Relaxed structures from a DFT study of Se on Si's site at the triple Shockley stacking fault (5,3) on (0001) in SiC (P63mc); 4H polytype

They can include metastable forms, forms that only their symmetry keeps from distorting, and reference structures, such as a clean host or a free molecule. Many lattices were held, and may come from another functional. Learned potentials proposed many of the starting structures, and made any amorphous part.

A periodic cell with the fault and a point defect at one site (144 C, 1 Se and 143 Si atoms), relaxed in r2SCAN:
288
Lattice="9.2277 -5.3276 0 0 10.6552 0 -1.538 -0.8879 30.1988" pbc="T T T"
Si 4.616 -2.663 0.01
Si 7.692 -2.663 0.01
Si 0.002 0 0.01
Si 3.078 0 0.01
Si 6.154 0 0.01
Si 1.54 2.664 0.01
Si 4.616 2.664 0.01
Si 7.692 2.664 0.01
Si 0.002 5.328 0.01
Si 3.078 5.328 0.01
Si 6.154 5.328 0.01
Si 1.54 7.992 0.01
C 4.618 -2.662 1.901
C 7.694 -2.662 1.901
C 0.004 0.002 1.901
C 3.08 0.002 1.901
C 6.156 0.002 1.901
C 1.542 2.666 1.901
C 4.618 2.666 1.901
C 7.694 2.666 1.901
C 0.004 5.33 1.901
C 3.08 5.33 1.901
C 6.156 5.33 1.901
C 1.542 7.993 1.901
Si 6.156 -3.55 2.527
Si 1.542 -0.886 2.527
Si 4.618 -0.886 2.527
Si 7.694 -0.886 2.527
Si 0.004 1.778 2.527
Si 3.08 1.778 2.527
Si 6.156 1.778 2.527
Si 1.542 4.442 2.527
Si 4.618 4.442 2.527
Si 7.694 4.442 2.527
Si 0.004 7.106 2.527
Si 3.08 7.106 2.527
C 6.158 -3.549 4.412
C 1.544 -0.885 4.412
C 4.62 -0.885 4.412
C 7.696 -0.885 4.412
C 0.006 1.779 4.412
C 3.082 1.779 4.412
C 6.158 1.779 4.412
C 1.544 4.443 4.412
C 4.62 4.443 4.412
C 7.695 4.443 4.412
C 0.006 7.107 4.412
C 3.082 7.107 4.412
Si 7.696 -4.436 5.045
Si 3.082 -1.773 5.045
Si 6.158 -1.773 5.045
Si 1.544 0.891 5.045
Si 4.62 0.891 5.045
Si 7.696 0.891 5.045
Si 0.006 3.555 5.045
Si 3.082 3.555 5.045
Si 6.158 3.555 5.045
Si 1.544 6.219 5.045
Si 4.62 6.219 5.045
Si 0.006 8.883 5.045
C 7.696 -4.436 6.936
C 3.082 -1.772 6.936
C 6.158 -1.772 6.936
C 1.544 0.892 6.936
C 4.621 0.892 6.936
C 7.697 0.891 6.936
C 0.006 3.555 6.936
C 3.083 3.556 6.936
C 6.159 3.556 6.936
C 1.545 6.219 6.936
C 4.621 6.22 6.936
C 0.007 8.883 6.936
Si 6.158 -3.548 7.563
Si 1.544 -0.884 7.562
Si 4.62 -0.884 7.561
Si 7.696 -0.884 7.562
Si 0.006 1.78 7.562
Si 3.082 1.78 7.56
Si 6.159 1.779 7.561
Si 1.544 4.443 7.561
Si 4.621 4.444 7.561
Si 7.696 4.443 7.562
Si 0.007 7.107 7.563
Si 3.083 7.107 7.562
C 6.158 -3.548 9.449
C 1.544 -0.885 9.449
C 4.62 -0.884 9.448
C 7.697 -0.884 9.448
C 0.006 1.779 9.449
C 3.083 1.78 9.448
C 6.16 1.779 9.447
C 1.544 4.443 9.448
C 4.621 4.445 9.447
C 7.696 4.443 9.449
C 0.007 7.107 9.449
C 3.083 7.108 9.448
Si 4.62 -2.66 10.075
Si 7.695 -2.66 10.075
Si 0.004 0.002 10.072
Si 3.082 0.002 10.068
Si 6.159 0.003 10.07
Si 1.543 2.668 10.068
Si 4.622 2.669 10.065
Si 7.697 2.668 10.074
Si 0.006 5.331 10.075
Si 3.082 5.333 10.07
Si 6.159 5.332 10.074
Si 1.544 7.994 10.075
C 4.618 -2.66 11.963
C 7.694 -2.661 11.963
C -0.001 0 11.965
C 3.081 0.002 11.966
C 6.16 0 11.963
C 1.542 2.667 11.966
C 4.623 2.669 11.96
C 7.695 2.666 11.962
C 0.005 5.329 11.963
C 3.081 5.335 11.963
C 6.156 5.331 11.962
C 1.543 7.994 11.963
Si 1.534 0.886 12.545
Si 4.624 0.892 12.54
Si 3.084 3.559 12.54
Si 7.688 -4.434 12.586
Si 3.078 -1.78 12.586
Si 6.155 -1.777 12.584
Si 7.697 0.892 12.586
Si -0.002 3.556 12.586
Si 6.163 3.558 12.585
Si 1.538 6.219 12.584
Si 4.621 6.22 12.586
Si 0.004 8.875 12.586
C 7.684 -4.438 14.475
C 3.077 -1.777 14.479
C 6.154 -1.772 14.474
C 1.465 0.846 14.467
C 4.678 0.867 14.461
C 7.695 0.886 14.474
C 0 3.552 14.479
C 3.091 3.618 14.461
C 6.161 3.557 14.476
C 1.542 6.215 14.474
C 4.615 6.22 14.475
C -0.002 8.873 14.475
Si 6.149 -3.55 15.101
Si 1.53 -0.939 15.118
Si 4.617 -0.93 15.118
Si 7.684 -0.883 15.104
Si -0.048 1.794 15.118
Se 3.068 1.771 15.075
Si 6.198 1.8 15.115
Si 7.697 4.444 15.104
Si 1.503 4.463 15.117
Si 4.658 4.467 15.115
Si 0 7.099 15.101
Si 3.077 7.096 15.104
C 6.147 -3.554 16.99
C 1.53 -0.896 16.995
C 4.611 -0.893 16.993
C 7.684 -0.89 16.992
C -0.011 1.773 16.995
C 3.068 1.771 17.026
C 6.152 1.774 16.992
C 1.533 4.439 16.993
C 4.612 4.44 16.992
C 7.687 4.438 16.991
C -0.004 7.099 16.99
C 3.071 7.099 16.992
Si 4.608 -2.675 17.624
Si 7.675 -2.664 17.626
Si -0.01 -0.006 17.623
Si 3.069 -0.048 17.632
Si 6.149 -0.005 17.622
Si 1.493 2.681 17.632
Si 4.644 2.681 17.629
Si 7.692 2.664 17.623
Si -0.012 5.328 17.623
Si 3.071 5.327 17.622
Si 6.154 5.329 17.623
Si 1.531 7.978 17.626
C 4.604 -2.67 19.516
C 7.68 -2.669 19.517
C -0.01 -0.006 19.515
C 3.065 -0.004 19.513
C 6.143 -0.006 19.514
C 1.529 2.656 19.513
C 4.601 2.656 19.511
C 7.68 2.658 19.515
C -0.01 5.322 19.516
C 3.066 5.322 19.514
C 6.142 5.322 19.515
C 1.528 7.985 19.517
Si 6.142 -3.557 20.143
Si 1.525 -0.896 20.143
Si 4.608 -0.895 20.142
Si 7.681 -0.894 20.142
Si -0.013 1.768 20.143
Si 3.066 1.77 20.143
Si 6.145 1.768 20.141
Si 1.529 4.438 20.142
Si 4.604 4.438 20.141
Si 7.68 4.434 20.142
Si -0.009 7.098 20.143
Si 3.067 7.098 20.142
C 6.145 -3.556 22.028
C 1.532 -0.892 22.027
C 4.607 -0.892 22.026
C 7.683 -0.892 22.028
C -0.006 1.772 22.027
C 3.069 1.771 22.026
C 6.144 1.772 22.026
C 1.531 4.435 22.026
C 4.607 4.434 22.026
C 7.683 4.435 22.028
C -0.007 7.099 22.028
C 3.069 7.099 22.028
Si 7.683 -4.444 22.656
Si 3.07 -1.781 22.655
Si 6.146 -1.78 22.655
Si 1.531 0.883 22.656
Si 4.608 0.884 22.655
Si 7.683 0.884 22.655
Si -0.007 3.548 22.655
Si 3.07 3.548 22.655
Si 6.146 3.548 22.655
Si 1.532 6.212 22.655
Si 4.608 6.211 22.655
Si -0.007 8.875 22.656
C 7.686 -4.442 24.54
C 3.072 -1.779 24.54
C 6.148 -1.779 24.54
C 1.534 0.885 24.54
C 4.61 0.885 24.54
C 7.685 0.885 24.54
C -0.004 3.549 24.54
C 3.072 3.549 24.54
C 6.148 3.549 24.54
C 1.534 6.212 24.54
C 4.61 6.212 24.54
C -0.004 8.877 24.541
Si 4.61 -2.667 25.173
Si 7.686 -2.666 25.173
Si -0.003 -0.003 25.173
Si 3.072 -0.003 25.173
Si 6.148 -0.002 25.173
Si 1.534 2.661 25.173
Si 4.61 2.661 25.173
Si 7.686 2.661 25.173
Si -0.004 5.325 25.173
Si 3.072 5.325 25.173
Si 6.148 5.325 25.173
Si 1.534 7.989 25.173
C 4.613 -2.665 27.064
C 7.689 -2.665 27.064
C -0.001 -0.001 27.065
C 3.075 -0.001 27.064
C 6.151 -0.001 27.064
C 1.537 2.663 27.064
C 4.613 2.663 27.064
C 7.689 2.663 27.064
C -0.001 5.327 27.064
C 3.075 5.326 27.064
C 6.151 5.326 27.064
C 1.537 7.99 27.064
Si 7.689 -4.441 27.691
Si 3.075 -1.777 27.691
Si 6.151 -1.777 27.691
Si 1.537 0.887 27.691
Si 4.613 0.887 27.691
Si 7.689 0.887 27.691
Si -0.001 3.551 27.691
Si 3.075 3.551 27.691
Si 6.151 3.551 27.691
Si 1.537 6.215 27.691
Si 4.613 6.215 27.691
Si -0.001 8.878 27.691
C 7.691 -4.44 29.576
C 3.077 -1.776 29.576
C 6.153 -1.776 29.576
C 1.539 0.888 29.576
C 4.615 0.888 29.576
C 7.691 0.888 29.576
C 0.002 3.552 29.576
C 3.077 3.552 29.576
C 6.153 3.552 29.575
C 1.539 6.216 29.576
C 4.615 6.216 29.576
C 0.001 8.88 29.576

A periodic cell with the fault and a point defect at one site (144 C, 1 Se and 143 Si atoms), relaxed in r2SCAN:
288
Lattice="9.2277 -5.3276 0 0 10.6552 0 -1.538 -0.8879 30.1988" pbc="T T T"
Si 7.691 -2.667 0.009
Si 3.076 -0.002 0.009
Si 6.152 -0.002 0.009
Si 1.539 2.661 0.009
Si 4.614 2.661 0.009
Si 7.691 2.662 0.009
Si 0.001 5.325 0.009
Si 3.076 5.325 0.009
Si 6.153 5.325 0.008
Si 1.538 7.989 0.009
Si 4.615 7.989 0.009
Si 0.001 10.653 0.008
C 4.614 -2.665 1.901
C 7.691 -2.666 1.901
C 0.001 -0.002 1.901
C 3.077 -0.002 1.901
C 6.153 -0.002 1.901
C 1.539 2.662 1.901
C 4.615 2.662 1.901
C 7.69 2.662 1.901
C 0.001 5.326 1.901
C 3.076 5.326 1.901
C 6.152 5.326 1.901
C 1.539 7.99 1.901
Si 6.152 -3.554 2.527
Si 1.539 -0.89 2.527
Si 4.614 -0.89 2.527
Si 7.69 -0.89 2.527
Si 0.001 1.774 2.527
Si 3.077 1.774 2.527
Si 6.153 1.774 2.527
Si 1.539 4.438 2.527
Si 4.614 4.438 2.527
Si 7.69 4.438 2.527
Si 0.001 7.102 2.527
Si 3.076 7.102 2.527
C 6.153 -3.554 4.413
C 1.539 -0.89 4.413
C 4.615 -0.89 4.413
C 7.691 -0.89 4.413
C 0.001 1.774 4.413
C 3.077 1.774 4.413
C 6.153 1.774 4.413
C 1.539 4.438 4.413
C 4.615 4.438 4.413
C 7.691 4.438 4.413
C 0.001 7.102 4.413
C 3.077 7.102 4.413
Si 7.691 -4.441 5.045
Si 3.076 -1.777 5.046
Si 6.152 -1.778 5.046
Si 1.539 0.886 5.046
Si 4.615 0.886 5.046
Si 7.691 0.886 5.046
Si 0.001 3.55 5.046
Si 3.077 3.55 5.046
Si 6.153 3.55 5.046
Si 1.539 6.214 5.046
Si 4.615 6.214 5.046
Si 0.001 8.878 5.046
C 7.69 -4.441 6.938
C 3.076 -1.777 6.939
C 6.152 -1.777 6.938
C 1.538 0.887 6.938
C 4.614 0.887 6.938
C 7.69 0.886 6.938
C 0 3.55 6.939
C 3.076 3.551 6.938
C 6.152 3.551 6.938
C 1.538 6.214 6.938
C 4.614 6.215 6.938
C 0 8.879 6.938
Si 6.152 -3.553 7.563
Si 1.538 -0.889 7.565
Si 4.614 -0.889 7.565
Si 7.69 -0.89 7.565
Si 0 1.774 7.565
Si 3.076 1.775 7.564
Si 6.153 1.775 7.565
Si 1.538 4.438 7.565
Si 4.615 4.439 7.565
Si 7.69 4.439 7.565
Si 0 7.103 7.563
Si 3.076 7.103 7.565
C 6.153 -3.553 9.449
C 3.075 1.775 9.45
C 0.001 7.104 9.449
C 1.537 -0.887 9.452
C 4.614 -0.888 9.452
C 7.69 -0.889 9.452
C 0 1.775 9.452
C 6.153 1.776 9.451
C 1.539 4.439 9.452
C 4.615 4.44 9.451
C 7.691 4.44 9.452
C 3.075 7.104 9.451
Si 4.616 -2.665 10.076
Si 7.691 -2.666 10.08
Si 0 0 10.083
Si 3.075 0 10.08
Si 6.153 0 10.079
Si 1.538 2.662 10.08
Si 4.613 2.663 10.076
Si 7.692 2.665 10.08
Si 0.001 5.329 10.077
Si 3.077 5.328 10.079
Si 6.154 5.328 10.08
Si 1.537 7.993 10.08
C 4.619 -2.666 11.961
C 7.692 -2.665 11.969
C 0.001 0.001 11.975
C 3.074 0 11.969
C 6.152 0 11.966
C 1.537 2.663 11.969
C 4.61 2.662 11.96
C 7.691 2.667 11.969
C 0.001 5.333 11.961
C 3.076 5.328 11.966
C 6.155 5.327 11.969
C 1.538 7.995 11.969
Si 7.692 -4.44 12.605
Si 3.083 -1.779 12.586
Si 6.154 -1.777 12.592
Si 1.537 0.888 12.605
Si 4.612 0.887 12.592
Si 7.691 0.891 12.592
Si 6.146 3.548 12.587
Si 0.001 3.56 12.587
Si 3.075 3.551 12.592
Si 1.538 6.219 12.592
Si 4.617 6.215 12.592
Si 0 8.882 12.605
C 7.695 -4.441 14.507
C 3.095 -1.785 14.466
C 6.159 -1.777 14.478
C 1.534 0.886 14.507
C 4.61 0.885 14.478
C 7.689 0.895 14.478
C 6.134 3.542 14.466
C 0.001 3.574 14.466
C 3.071 3.551 14.478
C 1.54 6.223 14.477
C 4.619 6.212 14.478
C 0 8.885 14.507
Si 6.15 -3.55 15.113
Si 1.569 -0.905 15.099
Si 4.626 -0.89 15.105
Si 7.688 -0.876 15.105
Si 0 1.812 15.1
Si 3.079 1.778 15.113
Si 6.144 1.768 15.105
Si 4.603 4.437 15.105
Si 7.66 4.423 15.1
Si 1.542 4.453 15.105
Si 0.001 7.102 15.113
Si 3.085 7.096 15.105
C 6.154 -3.552 17
C 1.762 -1.017 16.982
C 4.65 -0.894 16.987
C 7.678 -0.853 16.988
C 6.13 1.749 16.987
C 3.075 1.776 17
C 0.001 2.036 16.982
C 7.467 4.311 16.981
C 4.58 4.434 16.987
C 1.551 4.475 16.987
C 0.001 7.106 17
C 3.1 7.077 16.988
Se 0.003 0.002 17.449
Si 4.613 -2.663 17.618
Si 7.664 -2.606 17.632
Si 3.14 -0.005 17.632
Si 6.153 0.001 17.615
Si 7.654 2.613 17.632
Si 1.565 2.723 17.633
Si 4.616 2.665 17.618
Si 0 5.327 17.618
Si 3.078 5.329 17.615
Si 6.09 5.323 17.632
Si 1.575 7.94 17.633
C 4.612 -2.662 19.515
C 7.68 -2.653 19.517
C 0 0 19.49
C 3.091 0.004 19.517
C 6.152 0 19.514
C 7.686 2.65 19.517
C 1.548 2.675 19.517
C 4.617 2.666 19.515
C 0 5.325 19.515
C 3.076 5.328 19.514
C 6.138 5.331 19.517
C 1.543 7.977 19.517
Si 6.146 -3.548 20.141
Si 1.563 -0.902 20.112
Si 4.622 -0.89 20.143
Si 7.688 -0.88 20.143
Si 0 1.805 20.112
Si 3.082 1.779 20.141
Si 6.147 1.77 20.143
Si 1.54 4.447 20.143
Si 4.607 4.438 20.142
Si 7.665 4.425 20.112
Si 0 7.097 20.141
Si 3.082 7.098 20.143
C 6.15 -3.552 22.026
C 1.533 -0.886 22.004
C 4.615 -0.889 22.028
C 7.689 -0.887 22.029
C 0 1.769 22.004
C 3.077 1.776 22.026
C 6.151 1.774 22.028
C 1.538 4.44 22.028
C 4.612 4.439 22.028
C 7.695 4.441 22.005
C 0 7.101 22.026
C 3.077 7.101 22.029
Si 7.689 -4.441 22.642
Si 3.076 -1.777 22.647
Si 1.538 0.887 22.642
Si 0 3.551 22.647
Si 6.152 3.551 22.647
Si 0 8.878 22.642
Si 6.152 -1.777 22.655
Si 4.613 0.887 22.655
Si 7.689 0.887 22.655
Si 3.076 3.551 22.655
Si 1.538 6.215 22.655
Si 4.614 6.214 22.655
C 7.691 -4.442 24.531
C 3.073 -1.776 24.534
C 6.151 -1.777 24.54
C 1.536 0.886 24.531
C 4.613 0.887 24.54
C 7.69 0.886 24.54
C 0 3.547 24.534
C 3.076 3.55 24.54
C 6.155 3.552 24.534
C 1.538 6.214 24.54
C 4.614 6.214 24.54
C 0 8.879 24.531
Si 4.612 -2.665 25.169
Si 7.689 -2.667 25.168
Si 0 -0.002 25.166
Si 3.074 -0.001 25.169
Si 6.151 -0.001 25.172
Si 1.538 2.661 25.168
Si 4.615 2.663 25.17
Si 7.691 2.663 25.169
Si 0 5.325 25.17
Si 3.076 5.326 25.172
Si 6.153 5.327 25.168
Si 1.537 7.99 25.168
C 4.613 -2.665 27.062
C 7.69 -2.666 27.061
C 0 -0.002 27.06
C 3.075 -0.001 27.062
C 6.152 -0.002 27.064
C 1.538 2.661 27.061
C 4.615 2.663 27.062
C 7.691 2.662 27.061
C 0 5.325 27.062
C 3.076 5.326 27.064
C 6.153 5.326 27.061
C 1.538 7.99 27.061
Si 7.691 -4.442 27.687
Si 3.076 -1.777 27.688
Si 6.152 -1.778 27.688
Si 1.538 0.886 27.688
Si 4.614 0.887 27.688
Si 7.69 0.886 27.688
Si 0 3.549 27.688
Si 3.076 3.55 27.688
Si 6.153 3.55 27.688
Si 1.538 6.214 27.688
Si 4.614 6.214 27.688
Si 0 8.878 27.688
C 7.691 -4.442 29.574
C 3.076 -1.778 29.574
C 6.152 -1.779 29.575
C 1.539 0.886 29.574
C 4.614 0.886 29.575
C 7.691 0.885 29.575
C 0.001 3.549 29.574
C 3.076 3.549 29.575
C 6.153 3.549 29.574
C 1.538 6.213 29.575
C 4.615 6.213 29.574
C 0.001 8.877 29.574

A periodic cell with the fault and a point defect at one site (144 C, 1 Se and 143 Si atoms), relaxed in r2SCAN:
288
Lattice="9.2277 -5.3276 0 0 10.6552 0 -1.538 -0.8879 30.1988" pbc="T T T"
Si 4.615 -2.663 0.007
Si 7.691 -2.663 0.008
Si 0.002 0.001 0.007
Si 3.077 0.001 0.007
Si 6.153 0.001 0.007
Si 1.539 2.664 0.007
Si 4.615 2.664 0.007
Si 7.691 2.664 0.007
Si 0.001 5.328 0.007
Si 3.077 5.328 0.007
Si 6.153 5.328 0.008
Si 1.539 7.992 0.008
C 4.618 -2.662 1.9
C 7.694 -2.662 1.901
C 0.004 0.002 1.9
C 3.08 0.002 1.901
C 6.156 0.002 1.9
C 1.542 2.666 1.9
C 4.618 2.666 1.9
C 7.694 2.666 1.9
C 0.004 5.33 1.9
C 3.08 5.33 1.9
C 6.156 5.33 1.901
C 1.542 7.994 1.901
Si 6.156 -3.549 2.525
Si 1.542 -0.886 2.524
Si 4.618 -0.886 2.525
Si 7.694 -0.885 2.525
Si 0.004 1.778 2.524
Si 3.081 1.778 2.524
Si 6.156 1.778 2.524
Si 1.542 4.442 2.524
Si 4.619 4.442 2.524
Si 7.694 4.442 2.525
Si 0.004 7.106 2.525
Si 3.08 7.106 2.525
C 6.158 -3.548 4.412
C 1.544 -0.885 4.412
C 4.62 -0.885 4.411
C 7.696 -0.884 4.411
C 0.006 1.779 4.412
C 3.082 1.779 4.411
C 6.159 1.779 4.411
C 1.544 4.443 4.411
C 4.62 4.443 4.411
C 7.696 4.443 4.412
C 0.006 7.107 4.412
C 3.082 7.107 4.411
Si 7.696 -4.436 5.043
Si 3.083 -1.772 5.042
Si 6.159 -1.772 5.043
Si 1.545 0.892 5.041
Si 4.621 0.891 5.042
Si 7.697 0.891 5.044
Si 0.006 3.556 5.042
Si 3.083 3.556 5.042
Si 6.158 3.555 5.043
Si 1.545 6.22 5.043
Si 4.621 6.219 5.044
Si 0.006 8.883 5.043
C 7.697 -4.435 6.937
C 3.084 -1.772 6.936
C 6.161 -1.772 6.936
C 1.546 0.893 6.935
C 4.623 0.892 6.935
C 7.698 0.892 6.936
C 0.008 3.556 6.936
C 3.085 3.558 6.935
C 6.159 3.556 6.936
C 1.546 6.221 6.936
C 4.622 6.221 6.936
C 0.008 8.883 6.937
Si 6.159 -3.547 7.563
Si 1.546 -0.885 7.555
Si 4.623 -0.884 7.557
Si 7.698 -0.883 7.562
Si 0.007 1.781 7.555
Si 3.086 1.782 7.552
Si 6.161 1.78 7.562
Si 1.546 4.446 7.557
Si 4.623 4.445 7.562
Si 7.696 4.443 7.559
Si 0.008 7.107 7.562
Si 3.084 7.107 7.562
C 6.159 -3.547 9.449
C 4.625 -0.886 9.448
C 7.697 -0.885 9.448
C 3.087 1.782 9.445
C 6.159 1.78 9.447
C 1.545 4.448 9.448
C 4.621 4.444 9.447
C 0.008 7.107 9.449
C 3.083 7.108 9.448
C 1.545 -0.884 9.451
C 0.007 1.78 9.451
C 7.692 4.441 9.451
Si -0.001 -0.001 10.034
Si 3.089 0.005 10.03
Si 1.549 2.672 10.03
Si 4.62 -2.663 10.074
Si 7.691 -2.657 10.076
Si 6.162 0.006 10.075
Si 4.628 2.672 10.074
Si 7.697 2.662 10.076
Si 0.004 5.332 10.074
Si 3.086 5.333 10.075
Si 6.154 5.334 10.076
Si 1.544 7.989 10.076
C 3.141 -0.017 11.947
C 1.556 2.728 11.947
C 4.619 -2.658 11.96
C 7.693 -2.661 11.965
C -0.066 -0.038 11.953
C 6.16 0 11.96
C 4.626 2.671 11.961
C 7.692 2.66 11.961
C 0.008 5.329 11.96
C 3.08 5.334 11.96
C 6.15 5.331 11.961
C 1.542 7.992 11.964
Si 7.645 -4.419 12.61
Si 3.081 -1.817 12.608
Si 6.149 -1.77 12.596
Se 1.535 0.886 12.579
Si 4.663 0.914 12.607
Si 7.694 0.886 12.593
Si -0.032 3.577 12.608
Si 3.123 3.58 12.607
Si 6.163 3.558 12.595
Si 1.542 6.21 12.596
Si 4.614 6.219 12.593
Si -0.004 8.83 12.61
C 7.682 -4.441 14.483
C 3.076 -1.778 14.48
C 6.149 -1.776 14.479
C 1.534 0.885 14.521
C 4.617 0.887 14.48
C 7.689 0.886 14.478
C -0.002 3.553 14.48
C 3.077 3.555 14.48
C 6.152 3.552 14.478
C 1.536 6.213 14.479
C 4.612 6.216 14.478
C -0.005 8.873 14.482
Si 6.14 -3.549 15.11
Si 1.534 -0.936 15.118
Si 4.615 -0.89 15.107
Si 7.681 -0.886 15.108
Si -0.043 1.797 15.119
Si 3.112 1.796 15.115
Si 6.158 1.778 15.108
Si 1.536 4.442 15.108
Si 4.619 4.443 15.108
Si 7.683 4.435 15.108
Si -0.004 7.092 15.11
Si 3.074 7.094 15.108
C 6.144 -3.556 16.993
C 1.53 -0.89 16.991
C 4.607 -0.892 16.991
C 7.682 -0.892 16.992
C -0.005 1.769 16.992
C 3.065 1.769 16.989
C 6.145 1.772 16.992
C 1.531 4.435 16.991
C 4.607 4.436 16.992
C 7.682 4.435 16.992
C -0.007 7.098 16.993
C 3.069 7.099 16.992
Si 4.606 -2.668 17.623
Si 7.678 -2.666 17.623
Si -0.011 -0.007 17.624
Si 3.071 -0.007 17.622
Si 6.144 -0.004 17.623
Si 1.53 2.663 17.622
Si 4.61 2.661 17.621
Si 7.683 2.659 17.623
Si -0.008 5.323 17.623
Si 3.069 5.323 17.623
Si 6.144 5.323 17.623
Si 1.53 7.982 17.623
C 4.604 -2.669 19.515
C 7.681 -2.67 19.515
C -0.009 -0.006 19.514
C 3.066 -0.006 19.513
C 6.142 -0.006 19.515
C 1.528 2.658 19.513
C 4.603 2.657 19.513
C 7.68 2.658 19.515
C -0.009 5.321 19.515
C 3.066 5.322 19.515
C 6.142 5.322 19.515
C 1.528 7.986 19.515
Si 6.142 -3.558 20.139
Si 1.529 -0.893 20.14
Si 4.605 -0.894 20.139
Si 7.681 -0.893 20.14
Si -0.009 1.77 20.14
Si 3.066 1.77 20.139
Si 6.143 1.77 20.139
Si 1.529 4.434 20.139
Si 4.605 4.435 20.139
Si 7.68 4.434 20.14
Si -0.01 7.098 20.139
Si 3.067 7.098 20.14
C 6.145 -3.556 22.026
C 1.531 -0.892 22.026
C 4.606 -0.892 22.026
C 7.683 -0.893 22.026
C -0.007 1.771 22.026
C 3.068 1.771 22.026
C 6.144 1.771 22.026
C 1.531 4.435 22.026
C 4.607 4.435 22.026
C 7.683 4.435 22.027
C -0.007 7.099 22.026
C 3.069 7.099 22.026
Si 7.683 -4.444 22.653
Si 3.069 -1.78 22.652
Si 6.145 -1.78 22.652
Si 1.531 0.884 22.653
Si 4.607 0.884 22.652
Si 7.683 0.884 22.652
Si -0.007 3.547 22.653
Si 3.069 3.547 22.652
Si 6.145 3.547 22.652
Si 1.531 6.211 22.652
Si 4.607 6.211 22.652
Si -0.007 8.875 22.653
C 7.685 -4.443 24.54
C 3.071 -1.779 24.54
C 6.147 -1.779 24.54
C 1.533 0.885 24.54
C 4.609 0.885 24.539
C 7.685 0.885 24.54
C -0.005 3.549 24.54
C 3.071 3.549 24.54
C 6.147 3.549 24.539
C 1.533 6.212 24.54
C 4.609 6.212 24.54
C -0.005 8.876 24.54
Si 4.61 -2.667 25.17
Si 7.685 -2.666 25.171
Si -0.004 -0.003 25.171
Si 3.072 -0.003 25.171
Si 6.147 -0.003 25.171
Si 1.534 2.661 25.171
Si 4.61 2.661 25.17
Si 7.686 2.661 25.17
Si -0.004 5.325 25.17
Si 3.072 5.325 25.171
Si 6.148 5.325 25.171
Si 1.534 7.989 25.171
C 4.612 -2.665 27.064
C 7.688 -2.665 27.064
C -0.002 -0.001 27.064
C 3.074 -0.001 27.064
C 6.15 -0.001 27.064
C 1.536 2.662 27.064
C 4.612 2.663 27.064
C 7.688 2.662 27.064
C -0.002 5.326 27.064
C 3.074 5.326 27.064
C 6.15 5.326 27.064
C 1.536 7.99 27.064
Si 7.688 -4.441 27.688
Si 3.074 -1.777 27.688
Si 6.15 -1.777 27.688
Si 1.536 0.887 27.688
Si 4.612 0.887 27.688
Si 7.688 0.887 27.688
Si -0.001 3.55 27.688
Si 3.075 3.551 27.688
Si 6.15 3.551 27.688
Si 1.536 6.214 27.688
Si 4.612 6.214 27.688
Si -0.002 8.878 27.688
C 7.691 -4.439 29.575
C 3.077 -1.776 29.575
C 6.153 -1.776 29.575
C 1.539 0.888 29.575
C 4.615 0.888 29.575
C 7.691 0.888 29.575
C 0.001 3.552 29.575
C 3.077 3.552 29.575
C 6.153 3.552 29.575
C 1.539 6.216 29.575
C 4.615 6.216 29.575
C 0.001 8.879 29.575
